Relaxed structures from a DFT study of the CsCl-type IrAl(110) / Si-terminated fluorite NiSi2(111) junction

They can include metastable forms and reference structures, such as a clean host or a free molecule. Learned potentials proposed many of the starting structures, and made any amorphous part.

The stack (40 Al, 40 Ir, 31 Ni and 62 Si atoms), relaxed in r2SCAN under constraints:
173
Lattice="10.0026 0 0 -1.6223 10.0925 0 0 0 36" pbc="T T F"
Ir 3.65 0.631 6.5
Al 8.651 0.631 6.5
Ir 0.946 1.892 6.5
Al 5.947 1.892 6.5
Al 3.244 3.154 6.5
Ir 8.245 3.154 6.5
Al 0.541 4.415 6.5
Ir 5.542 4.415 6.5
Ir 2.838 5.677 6.5
Al 7.84 5.677 6.5
Ir 0.135 6.939 6.5
Al 5.136 6.939 6.5
Al 2.433 8.2 6.5
Ir 7.434 8.2 6.5
Al -0.271 9.462 6.5
Ir 4.731 9.462 6.5
Ir 0 0 8.62
Al 5.001 0 8.62
Al 2.298 1.262 8.62
Ir 7.299 1.262 8.62
Al -0.406 2.523 8.62
Ir 4.596 2.523 8.62
Ir 1.892 3.785 8.62
Al 6.894 3.785 8.62
Ir -0.811 5.046 8.62
Al 4.19 5.046 8.62
Al 1.487 6.308 8.62
Ir 6.488 6.308 8.62
Al -1.217 7.569 8.62
Ir 3.785 7.569 8.62
Ir 1.081 8.831 8.62
Al 6.082 8.831 8.62
Ir 3.655 0.633 10.739
Al 8.636 0.635 10.727
Ir 0.946 1.893 10.735
Al 5.932 1.899 10.745
Al 3.252 3.148 10.748
Ir 8.235 3.142 10.743
Al 0.552 4.403 10.732
Ir 5.536 4.415 10.74
Ir 2.842 5.667 10.748
Al 7.843 5.668 10.707
Ir 0.149 6.933 10.73
Al 5.126 6.94 10.722
Al 2.441 8.2 10.727
Ir 7.429 8.207 10.71
Al -0.265 9.465 10.715
Ir 4.726 9.47 10.743
Ir 9.185 5.015 12.81
Ir 6.502 6.318 12.787
Al -1.214 7.571 12.786
Ir 3.789 7.573 12.849
Ir 1.093 8.847 12.815
Ir 8.371 10.09 12.801
Al 5.01 0.005 12.917
Al 2.296 1.271 12.866
Ir 7.283 1.266 12.87
Ir 4.595 2.528 12.87
Al 9.579 2.514 12.883
Ir 1.878 3.751 12.868
Al 6.865 3.785 12.883
Al 4.186 5.031 12.902
Al 1.543 6.282 12.864
Al 6.058 8.837 12.865
Ir 0.179 6.941 14.816
Ir 3.6 0.7 14.949
Al 7.901 5.74 14.894
Ir 7.456 8.191 14.864
Al 8.562 0.617 14.99
Ir 0.853 1.889 14.972
Al 0.588 4.441 15.016
Ir 5.568 4.372 14.992
Ir 2.894 5.621 14.972
Al 5.217 6.845 14.956
Ir 4.717 9.363 15.007
Al -0.324 9.467 14.955
Ir 8.194 3.151 15.052
Al 2.335 8.233 15.056
Al 5.911 1.822 15.225
Al 3.277 3.169 15.319
Si -0.317 2.698 16.92
Si 7.138 4.402 16.906
Si 0.525 6.473 17.038
Si 4.057 7.956 16.95
Si 7.564 8.978 17.04
Si 2.866 0.104 17.072
Ni 4.808 5.759 17.411
Ni 8.229 6.786 17.545
Ni 0.682 0.564 17.569
Ni 4.205 1.829 17.592
Ni 1.212 4.342 17.633
Ni 5.465 9.604 17.715
Ni 1.931 8.125 17.824
Si 2.084 2.297 18.327
Si 5.443 3.584 18.277
Si 9.098 4.785 18.348
Si 2.692 5.995 18.278
Si 6.137 7.391 18.333
Si -0.283 8.548 18.344
Si 8.48 1.17 18.37
Si 3.329 9.923 18.452
Si 7.705 3.108 19.793
Si 4.808 5.626 19.758
Si 0.631 0.638 19.869
Si 4.183 1.874 19.87
Si 1.312 4.378 19.908
Si 8.313 6.897 19.866
Si 5.446 9.473 19.949
Si 1.929 8.186 20.033
Ni 8.505 1.047 20.729
Ni 2.041 2.296 20.714
Ni 5.581 3.577 20.668
Ni 9.114 4.824 20.664
Ni 2.693 6.076 20.7
Ni 6.17 7.349 20.678
Ni -0.285 8.61 20.673
Ni 3.298 9.896 20.77
Si 0.511 6.522 21.443
Si 2.752 0.218 21.471
Si 6.332 1.508 21.469
Si -0.126 2.754 21.47
Si 3.434 4.005 21.464
Si 6.949 5.273 21.461
Si 4.048 7.792 21.485
Si 7.588 9.05 21.464
Si 8.464 1.074 23.025
Si 2.01 2.335 23.025
Si 5.558 3.597 23.025
Si 9.106 4.859 23.025
Si 2.652 6.12 23.025
Si 6.2 7.382 23.025
Si -0.254 8.643 23.025
Si 3.294 9.905 23.025
Ni 2.76 0.253 23.798
Ni 6.308 1.515 23.798
Ni -0.147 2.776 23.798
Ni 3.402 4.038 23.798
Ni 6.95 5.299 23.798
Ni 0.495 6.561 23.798
Ni 4.044 7.822 23.798
Ni 7.592 9.084 23.798
Si 0.603 0.694 24.572
Si 4.151 1.955 24.572
Si 7.7 3.217 24.572
Si 1.245 4.479 24.572
Si 4.793 5.74 24.572
Si 8.342 7.002 24.572
Si 1.887 8.263 24.572
Si 5.435 9.525 24.572
Si 2.753 0.28 26.129
Si 6.301 1.542 26.129
Si -0.153 2.803 26.129
Si 3.395 4.065 26.129
Si 6.943 5.326 26.129
Si 0.489 6.588 26.129
Si 4.037 7.849 26.129
Si 7.585 9.111 26.129
Ni 0.597 0.721 26.902
Ni 4.145 1.982 26.902
Ni 7.693 3.244 26.902
Ni 1.239 4.505 26.902
Ni 4.787 5.767 26.902
Ni 8.335 7.029 26.902
Ni 1.881 8.29 26.902
Ni 5.429 9.552 26.902
Si 8.443 1.161 27.675
Si 1.989 2.423 27.675
Si 5.537 3.685 27.675
Si 9.085 4.946 27.675
Si 2.631 6.208 27.675
Si 6.179 7.469 27.675
Si -0.276 8.731 27.675
Si 3.272 9.992 27.675

The stack (40 Al, 40 Ir, 33 Ni and 66 Si atoms), relaxed in r2SCAN under constraints:
179
Lattice="10.0026 0 0 -1.6223 10.0925 0 0 0 36" pbc="T T F"
Ir 3.65 0.631 6.5
Al 8.651 0.631 6.5
Ir 0.946 1.892 6.5
Al 5.947 1.892 6.5
Al 3.244 3.154 6.5
Ir 8.245 3.154 6.5
Al 0.541 4.415 6.5
Ir 5.542 4.415 6.5
Ir 2.838 5.677 6.5
Al 7.84 5.677 6.5
Ir 0.135 6.939 6.5
Al 5.136 6.939 6.5
Al 2.433 8.2 6.5
Ir 7.434 8.2 6.5
Al -0.271 9.462 6.5
Ir 4.731 9.462 6.5
Ir 0 0 8.62
Al 5.001 0 8.62
Al 2.298 1.262 8.62
Ir 7.299 1.262 8.62
Al -0.406 2.523 8.62
Ir 4.596 2.523 8.62
Ir 1.892 3.785 8.62
Al 6.894 3.785 8.62
Ir -0.811 5.046 8.62
Al 4.19 5.046 8.62
Al 1.487 6.308 8.62
Ir 6.488 6.308 8.62
Al -1.217 7.569 8.62
Ir 3.785 7.569 8.62
Ir 1.081 8.831 8.62
Al 6.082 8.831 8.62
Ir 3.632 0.603 10.705
Al 8.643 0.638 10.75
Ir 0.923 1.884 10.748
Al 5.952 1.891 10.727
Al 3.235 3.143 10.706
Al 0.534 4.41 10.741
Ir 5.554 4.417 10.728
Ir 2.839 5.668 10.746
Al 7.856 5.678 10.701
Ir 0.134 6.928 10.737
Al 5.15 6.936 10.698
Al 2.432 8.188 10.72
Ir 7.451 8.23 10.729
Al -0.28 9.456 10.722
Ir 8.237 3.154 10.777
Ir 4.74 9.46 10.752
Al 2.242 1.265 12.834
Ir 4.581 2.519 12.754
Ir 1.873 3.76 12.846
Ir 6.53 6.326 12.759
Ir 3.829 7.544 12.827
Ir 1.072 8.811 12.804
Al 3.406 10.077 12.834
Ir 7.287 1.262 12.896
Al 9.568 2.523 12.929
Al 4.202 4.966 12.874
Ir 9.182 5.073 12.867
Al 1.477 6.299 12.887
Al -1.202 7.572 12.914
Al 6.083 8.835 12.932
Ir 8.368 10.072 12.89
Al 6.812 3.821 13.002
Ir 3.667 0.673 14.777
Al 5.213 6.525 14.781
Al 0.511 4.376 14.903
Al 2.518 8.174 14.857
Al 5.854 2.038 14.974
Ir 8.188 3.142 15.05
Ir 2.84 5.623 14.977
Al 7.786 5.63 15.036
Al 8.674 0.649 15.099
Ir 0.92 1.858 15.072
Al 3.288 3.131 15.099
Ir 0.246 6.985 15.077
Ir 7.455 8.134 15.109
Al -0.246 9.489 15.089
Ir 4.747 9.596 15.19
Ir 5.546 4.286 16.097
Si 5.61 7.978 16.697
Si 2.745 9.874 16.765
Si 1.266 5.52 17.018
Si 4.156 6.054 17.033
Ni -0.071 3.596 17.095
Si 1.165 8.13 17.091
Si 0.699 1.37 17.436
Si 7.562 3.942 17.364
Si 8.125 7.812 17.48
Si 6.946 0.216 17.637
Si 4.226 2.817 17.708
Ni 8.462 1.894 18.37
Ni 8.954 5.661 18.398
Ni -0.316 9.362 18.398
Ni 2.003 3.087 18.481
Ni 2.534 6.806 18.512
Ni 4.929 0.73 18.634
Ni 5.545 4.496 18.655
Ni 6.158 8.338 18.73
Si 2.714 1.004 19.13
Si 7.625 9.974 19.136
Si 6.345 2.403 19.216
Si 6.89 6.215 19.226
Si -0.167 3.62 19.297
Si 3.344 4.801 19.255
Si 0.393 7.296 19.262
Si 3.918 8.63 19.27
Si 8.431 1.911 20.695
Si 1.964 3.151 20.735
Si 9.019 5.683 20.697
Si -0.296 9.47 20.698
Si 4.873 0.639 20.844
Si 5.519 4.458 20.834
Si 2.59 6.935 20.768
Si 6.118 8.224 20.903
Ni 2.687 1.079 21.581
Ni 6.295 2.349 21.604
Ni -0.2 3.612 21.591
Ni 3.346 4.843 21.62
Ni 6.922 6.137 21.637
Ni 0.422 7.382 21.593
Ni 7.56 9.948 21.575
Ni 3.95 8.633 21.66
Si 7.01 0.256 22.342
Si 4.112 2.762 22.332
Si 1.191 5.308 22.347
Si 8.294 7.86 22.349
Si 1.803 9.091 22.349
Si 0.555 1.536 22.353
Si 7.659 4.052 22.365
Si 4.736 6.555 22.354
Si 2.704 1.102 23.916
Si 6.252 2.364 23.916
Si -0.202 3.625 23.916
Si 3.346 4.887 23.916
Si 6.894 6.149 23.916
Si 0.44 7.41 23.916
Si 3.988 8.672 23.916
Si 7.536 9.933 23.916
Ni 7.002 0.281 24.689
Ni 0.548 1.543 24.689
Ni 4.096 2.805 24.689
Ni 7.644 4.066 24.689
Ni 1.19 5.328 24.689
Ni 4.738 6.589 24.689
Ni 8.286 7.851 24.689
Ni 1.832 9.112 24.689
Si 4.846 0.722 25.463
Si 8.394 1.984 25.463
Si 1.939 3.245 25.463
Si 5.488 4.507 25.463
Si 9.036 5.768 25.463
Si 2.581 7.03 25.463
Si 6.13 8.292 25.463
Si -0.325 9.553 25.463
Si 6.995 0.308 27.02
Si 0.541 1.57 27.02
Si 4.089 2.831 27.02
Si 7.637 4.093 27.02
Si 1.183 5.355 27.02
Si 4.731 6.616 27.02
Si 8.279 7.878 27.02
Si 1.825 9.139 27.02
Ni 4.839 0.749 27.793
Ni 8.387 2.011 27.793
Ni 1.933 3.272 27.793
Ni 5.481 4.534 27.793
Ni 9.029 5.795 27.793
Ni 2.575 7.057 27.793
Ni 6.123 8.318 27.793
Ni -0.331 9.58 27.793
Si 2.683 1.19 28.566
Si 6.231 2.451 28.566
Si -0.223 3.713 28.566
Si 3.325 4.974 28.566
Si 6.873 6.236 28.566
Si 0.418 7.498 28.566
Si 3.967 8.759 28.566
Si 7.515 10.021 28.566

The stack (39 Al, 39 Ir, 32 Ni and 64 Si atoms), relaxed in r2SCAN under constraints:
174
Lattice="10.0026 0 0 -1.6223 10.0925 0 0 0 36" pbc="T T F"
Ir 3.65 0.631 6.5
Al 8.651 0.631 6.5
Ir 0.946 1.892 6.5
Al 5.947 1.892 6.5
Al 3.244 3.154 6.5
Ir 8.245 3.154 6.5
Al 0.541 4.415 6.5
Ir 5.542 4.415 6.5
Ir 2.838 5.677 6.5
Al 7.84 5.677 6.5
Ir 0.135 6.939 6.5
Al 5.136 6.939 6.5
Al 2.433 8.2 6.5
Ir 7.434 8.2 6.5
Al -0.271 9.462 6.5
Ir 4.731 9.462 6.5
Ir 0 0 8.62
Al 5.001 0 8.62
Al 2.298 1.262 8.62
Ir 7.299 1.262 8.62
Al -0.406 2.523 8.62
Ir 4.596 2.523 8.62
Ir 1.892 3.785 8.62
Al 6.894 3.785 8.62
Ir -0.811 5.046 8.62
Al 4.19 5.046 8.62
Al 1.487 6.308 8.62
Ir 6.488 6.308 8.62
Al -1.217 7.569 8.62
Ir 3.785 7.569 8.62
Ir 1.081 8.831 8.62
Al 6.082 8.831 8.62
Ir 3.654 0.624 10.725
Al 8.648 0.625 10.714
Ir 0.936 1.893 10.712
Al 5.96 1.886 10.731
Al 3.242 3.154 10.717
Ir 8.248 3.166 10.743
Al 0.534 4.42 10.723
Ir 5.536 4.412 10.74
Ir 2.839 5.675 10.744
Al 7.833 5.679 10.739
Al 5.138 6.933 10.728
Al 2.448 8.195 10.721
Ir 7.424 8.188 10.743
Al -0.287 9.462 10.728
Ir 4.742 9.461 10.734
Ir 0.139 6.935 10.754
Ir 9.995 0.001 12.804
Al 2.306 1.259 12.812
Ir 7.301 1.255 12.831
Ir 4.594 2.513 12.805
Ir 1.875 3.797 12.813
Ir 6.466 6.284 12.846
Ir 3.79 7.544 12.837
Ir 1.1 8.841 12.813
Al 9.557 2.506 12.86
Al 6.875 3.779 12.865
Ir -0.804 5.065 12.873
Al 1.538 6.285 12.936
Al -1.204 7.574 12.868
Al 6.094 8.841 12.915
Al 3.405 10.086 12.877
Al 4.116 5.06 12.957
Al 6.072 1.772 14.946
Ir 0.993 1.949 14.895
Al 3.245 3.16 14.875
Ir 5.458 4.32 14.944
Al 2.393 8.087 14.895
Al -0.284 9.562 14.858
Ir 3.699 0.634 14.965
Ir 8.26 3.252 14.986
Al 0.573 4.461 15.022
Al 7.745 5.684 15.036
Ir 0.203 7.003 15.012
Ir 7.441 8.072 14.971
Ir 4.625 9.263 15.045
Al 5.095 6.781 15.115
Si 9.04 1.515 16.277
Si 6.499 9.586 16.439
Si 1.919 5.812 16.788
Si -0.96 8.172 16.929
Si 2.813 9.577 16.946
Si 5.08 3.248 17.01
Si 8.637 4.425 17.107
Si 1.499 1.969 17.16
Ni 4.208 5.341 17.463
Ni 1.334 7.851 17.618
Ni 3.688 1.558 17.696
Ni 7.239 2.739 17.71
Ni 7.8 6.506 17.735
Ni 4.85 9.06 17.824
Ni 0.151 0.193 17.911
Ni 0.776 4.11 17.891
Si 3.498 7.337 18.346
Si 2.928 3.642 18.437
Si 6.374 4.871 18.399
Si 0.674 9.912 18.43
Si 5.854 1.056 18.455
Si -0.034 6.18 18.469
Si 9.385 2.359 18.575
Si 7.027 8.565 18.576
Si 4.26 5.295 19.862
Si 1.343 7.792 19.947
Si 3.656 1.489 19.986
Si 7.165 2.733 19.997
Si 7.76 6.516 20.02
Si 4.875 9.03 20.047
Si 0.042 0.197 20.121
Si 0.73 4.037 20.123
Ni 5.771 1.044 20.822
Ni 2.907 3.569 20.791
Ni 6.382 4.807 20.782
Ni -0.069 6.123 20.816
Ni 3.47 7.315 20.772
Ni 0.617 9.877 20.788
Ni 9.318 2.311 20.856
Ni 7.029 8.6 20.877
Si 7.913 0.605 21.594
Si 1.497 1.868 21.569
Si 5.022 3.118 21.601
Si 8.544 4.399 21.579
Si 2.104 5.644 21.587
Si 5.629 6.886 21.578
Si -0.792 8.185 21.59
Si 2.759 9.417 21.572
Si 5.77 1.012 23.141
Si 9.318 2.273 23.141
Si 2.863 3.535 23.141
Si 6.412 4.796 23.141
Si -0.043 6.058 23.141
Si 3.505 7.32 23.141
Si 7.054 8.581 23.141
Si 0.599 9.843 23.141
Ni 7.926 0.571 23.914
Ni 1.472 1.833 23.914
Ni 5.02 3.094 23.914
Ni 8.568 4.356 23.914
Ni 2.114 5.617 23.914
Ni 5.662 6.879 23.914
Ni -0.793 8.14 23.914
Ni 2.756 9.402 23.914
Si 0.08 0.13 24.687
Si 3.628 1.392 24.687
Si 7.176 2.653 24.687
Si 0.722 3.915 24.687
Si 4.27 5.176 24.687
Si 7.818 6.438 24.687
Si 1.364 7.7 24.687
Si 4.912 8.961 24.687
Si 7.933 0.544 26.244
Si 1.478 1.806 26.244
Si 5.026 3.067 26.244
Si 8.575 4.329 26.244
Si 2.12 5.59 26.244
Si 5.668 6.852 26.244
Si -0.786 8.113 26.244
Si 2.762 9.375 26.244
Ni 0.086 0.103 27.018
Ni 3.635 1.365 27.018
Ni 7.183 2.626 27.018
Ni 0.728 3.888 27.018
Ni 4.277 5.15 27.018
Ni 7.825 6.411 27.018
Ni 1.37 7.673 27.018
Ni 4.918 8.934 27.018
Si 5.791 0.924 27.791
Si 9.339 2.186 27.791
Si 2.885 3.447 27.791
Si 6.433 4.709 27.791
Si -0.022 5.97 27.791
Si 3.527 7.232 27.791
Si 7.075 8.494 27.791
Si 0.62 9.755 27.791

One of the parted halves (40 Al and 40 Ir atoms), relaxed in r2SCAN with the first 32 atoms held:
80
Lattice="10.0026 0 0 -1.6223 10.0925 0 0 0 36" pbc="T T F"
Ir 3.65 0.631 6.5
Al 8.651 0.631 6.5
Ir 0.946 1.892 6.5
Al 5.947 1.892 6.5
Al 3.244 3.154 6.5
Ir 8.245 3.154 6.5
Al 0.541 4.415 6.5
Ir 5.542 4.415 6.5
Ir 2.838 5.677 6.5
Al 7.84 5.677 6.5
Ir 0.135 6.939 6.5
Al 5.136 6.939 6.5
Al 2.433 8.2 6.5
Ir 7.434 8.2 6.5
Al -0.271 9.462 6.5
Ir 4.731 9.462 6.5
Ir 0 0 8.62
Al 5.001 0 8.62
Al 2.298 1.262 8.62
Ir 7.299 1.262 8.62
Al -0.406 2.523 8.62
Ir 4.596 2.523 8.62
Ir 1.892 3.785 8.62
Al 6.894 3.785 8.62
Ir -0.811 5.046 8.62
Al 4.19 5.046 8.62
Al 1.487 6.308 8.62
Ir 6.488 6.308 8.62
Al -1.217 7.569 8.62
Ir 3.785 7.569 8.62
Ir 1.081 8.831 8.62
Al 6.082 8.831 8.62
Ir 3.65 0.632 10.727
Al 8.651 0.632 10.735
Ir 0.946 1.893 10.727
Al 5.948 1.893 10.735
Al 3.244 3.155 10.735
Ir 8.245 3.155 10.727
Al 0.541 4.416 10.735
Ir 5.542 4.416 10.727
Ir 2.839 5.678 10.727
Al 7.84 5.678 10.735
Ir 0.135 6.939 10.727
Al 5.137 6.939 10.735
Al 2.433 8.201 10.735
Ir 7.434 8.201 10.727
Al -0.27 9.462 10.735
Ir 4.731 9.462 10.727
Ir 0 0.001 12.802
Ir 7.3 1.263 12.801
Ir 4.596 2.525 12.802
Ir 1.893 3.786 12.802
Ir -0.811 5.047 12.802
Ir 6.489 6.309 12.802
Ir 3.785 7.571 12.801
Ir 1.082 8.832 12.801
Al 5.002 0.002 12.886
Al 2.299 1.263 12.887
Al -0.405 2.524 12.887
Al 6.894 3.786 12.888
Al 4.191 5.048 12.887
Al 1.487 6.309 12.887
Al -1.216 7.571 12.887
Al 6.083 8.832 12.887
Ir 3.651 0.632 14.874
Ir 0.947 1.894 14.874
Ir 8.247 3.155 14.874
Ir 5.543 4.418 14.875
Ir 2.839 5.679 14.875
Ir 0.136 6.94 14.875
Ir 7.435 8.202 14.874
Ir 4.731 9.463 14.874
Al 8.651 0.632 15.102
Al 5.949 1.894 15.103
Al 3.245 3.155 15.102
Al 0.541 4.417 15.103
Al 7.841 5.679 15.103
Al 5.137 6.941 15.103
Al 2.433 8.202 15.103
Al -0.269 9.463 15.102

One of the parted halves (32 Ni and 64 Si atoms), relaxed in r2SCAN with the first 48 atoms held:
96
Lattice="10.0026 0 0 -1.6223 10.0925 0 0 0 36" pbc="T T F"
Si 2.982 1.19 23.238
Si 6.53 2.451 23.238
Si 0.075 3.713 23.238
Si 3.624 4.974 23.238
Si 7.172 6.236 23.238
Si 0.717 7.498 23.238
Si 4.266 8.759 23.238
Si 7.814 10.021 23.238
Ni 7.28 0.369 24.011
Ni 0.825 1.631 24.011
Ni 4.373 2.892 24.011
Ni 7.922 4.154 24.011
Ni 1.467 5.415 24.011
Ni 5.015 6.677 24.011
Ni 8.564 7.938 24.011
Ni 2.109 9.2 24.011
Si 5.123 0.81 24.784
Si 8.671 2.071 24.784
Si 2.217 3.333 24.784
Si 5.765 4.594 24.784
Si -0.689 5.856 24.784
Si 2.859 7.118 24.784
Si 6.407 8.379 24.784
Si -0.047 9.641 24.784
Si 7.273 0.396 26.341
Si 0.819 1.657 26.341
Si 4.367 2.919 26.341
Si 7.915 4.181 26.341
Si 1.461 5.442 26.341
Si 5.009 6.704 26.341
Si 8.557 7.965 26.341
Si 2.103 9.227 26.341
Ni 5.117 0.837 27.115
Ni 8.665 2.098 27.115
Ni 2.211 3.36 27.115
Ni 5.759 4.621 27.115
Ni -0.696 5.883 27.115
Ni 2.852 7.144 27.115
Ni 6.401 8.406 27.115
Ni -0.054 9.668 27.115
Si 9.415 0.016 27.888
Si 2.96 1.277 27.888
Si 6.509 2.539 27.888
Si 0.054 3.8 27.888
Si 3.602 5.062 27.888
Si 7.15 6.324 27.888
Si 0.696 7.585 27.888
Si 4.244 8.847 27.888
Si 7.304 0.277 17.14
Si 0.849 1.538 17.14
Si 4.397 2.8 17.141
Si 7.946 4.061 17.141
Si 1.492 5.323 17.14
Si 5.039 6.585 17.141
Si 8.588 7.846 17.14
Si 2.133 9.108 17.14
Ni 5.149 0.71 17.845
Ni 8.697 1.972 17.845
Ni 2.242 3.233 17.846
Ni 5.791 4.495 17.846
Ni -0.664 5.756 17.845
Ni 2.885 7.018 17.845
Ni 6.432 8.279 17.845
Ni -0.022 9.541 17.845
Si 2.993 1.148 18.542
Si 6.541 2.409 18.542
Si 0.087 3.671 18.542
Si 3.635 4.932 18.542
Si 7.184 6.194 18.542
Si 0.729 7.455 18.542
Si 4.277 8.717 18.542
Si 7.825 9.978 18.542
Si 5.143 0.727 20.128
Si 8.691 1.989 20.128
Si 2.237 3.251 20.128
Si 5.785 4.512 20.128
Si -0.669 5.773 20.128
Si 2.879 7.035 20.128
Si 6.427 8.297 20.128
Si -0.027 9.559 20.128
Ni 2.988 1.164 20.908
Ni 6.537 2.425 20.907
Ni 0.082 3.687 20.908
Ni 3.63 4.949 20.908
Ni 7.179 6.21 20.907
Ni 0.724 7.471 20.908
Ni 4.272 8.733 20.907
Ni 7.82 9.995 20.907
Si 7.287 0.341 21.684
Si 0.833 1.602 21.684
Si 4.381 2.864 21.684
Si 7.929 4.125 21.684
Si 1.475 5.387 21.684
Si 5.023 6.648 21.684
Si 8.571 7.909 21.684
Si 2.117 9.171 21.684
